Relaxed point defects in Al2ZnGeIn6N10 (P1)

Each is one defect in a periodic cell, named by the atoms that it adds and removes. Nearby atoms may have rearranged, and its site needn't be the most stable one. Unless it was free, the lattice is the bulk crystal's, which may come from another functional.

One N vacancy (Al8Ge4In24N39Zn4), relaxed in r2SCAN:
79
Lattice="-2.9495 8.4381 -5.458 2.9575 8.4408 5.4497 17.6926 16.8844 10.8984" pbc="T T T"
In -0.92 11.626 -2.777
In -0.961 8.474 -2.734
N 2.07 13.225 -0.845
N 2.061 10.129 -0.558
Al 0.027 0.061 0.018
Ge -0.002 3.279 -0.023
Al 2.954 8.486 0.009
Ge 2.927 11.726 -0.043
In 0.037 13.45 -0.02
In 2.936 15.123 -0.017
N 2.865 11.947 1.85
N 2.904 8.431 1.884
N 5.792 16.936 1.885
N 6.109 13.466 2.129
N 3.142 4.963 2.151
N 2.876 15.001 2.154
In 1.99 6.702 2.722
In 4.866 8.335 2.705
In 1.951 10.138 2.721
In 4.876 11.797 2.667
Al 2 13.425 2.686
In 4.945 15.171 2.712
In 7.779 16.823 2.733
In 4.713 18.579 2.7
In 7.804 20.196 2.695
N 7.968 13.224 4.605
N 10.938 21.668 4.604
N 4.788 8.442 4.886
N 7.935 10.134 4.895
N 4.76 11.739 4.873
N 5.015 15.346 4.866
N 7.705 16.867 4.879
N 10.922 18.573 4.905
N 7.68 20.186 4.87
N 7.962 23.787 4.856
Zn 5.889 10.068 5.14
Ge 8.817 11.735 5.423
In 5.947 13.473 5.439
In 8.84 15.14 5.418
Ge 11.794 20.17 5.401
In 8.901 21.897 5.413
In 11.782 23.59 5.443
Al 8.838 8.488 5.468
Zn 8.797 18.493 5.46
N 8.722 11.888 7.315
N 11.774 16.875 7.321
N 11.73 20.384 7.292
N 14.769 25.365 7.332
N 8.822 18.506 7.482
N 11.773 26.942 7.455
N 12.016 13.422 7.601
N 8.79 14.929 7.587
N 14.947 21.907 7.59
N 11.737 23.42 7.606
Al 7.897 13.389 8.137
In 10.815 18.581 8.115
Al 10.859 21.857 8.126
In 10.855 15.155 8.155
In 13.72 16.799 8.201
In 13.731 20.23 8.163
In 13.814 23.642 8.154
In 13.733 27.026 8.17
N 16.835 21.659 10.062
N 13.589 16.871 10.344
N 13.565 20.185 10.333
N 13.879 23.788 10.311
N 16.57 25.324 10.305
N 16.544 28.617 10.297
N 16.826 32.242 10.32
N 16.83 18.575 10.353
Zn 14.692 18.495 10.915
In 14.793 21.892 10.892
In 17.672 23.587 10.882
Al 14.776 25.371 10.899
Zn 17.65 26.938 10.95
N 17.683 20.35 12.768
N 17.67 26.953 12.939
N 17.631 23.392 13.042
Al 16.778 21.83 13.587
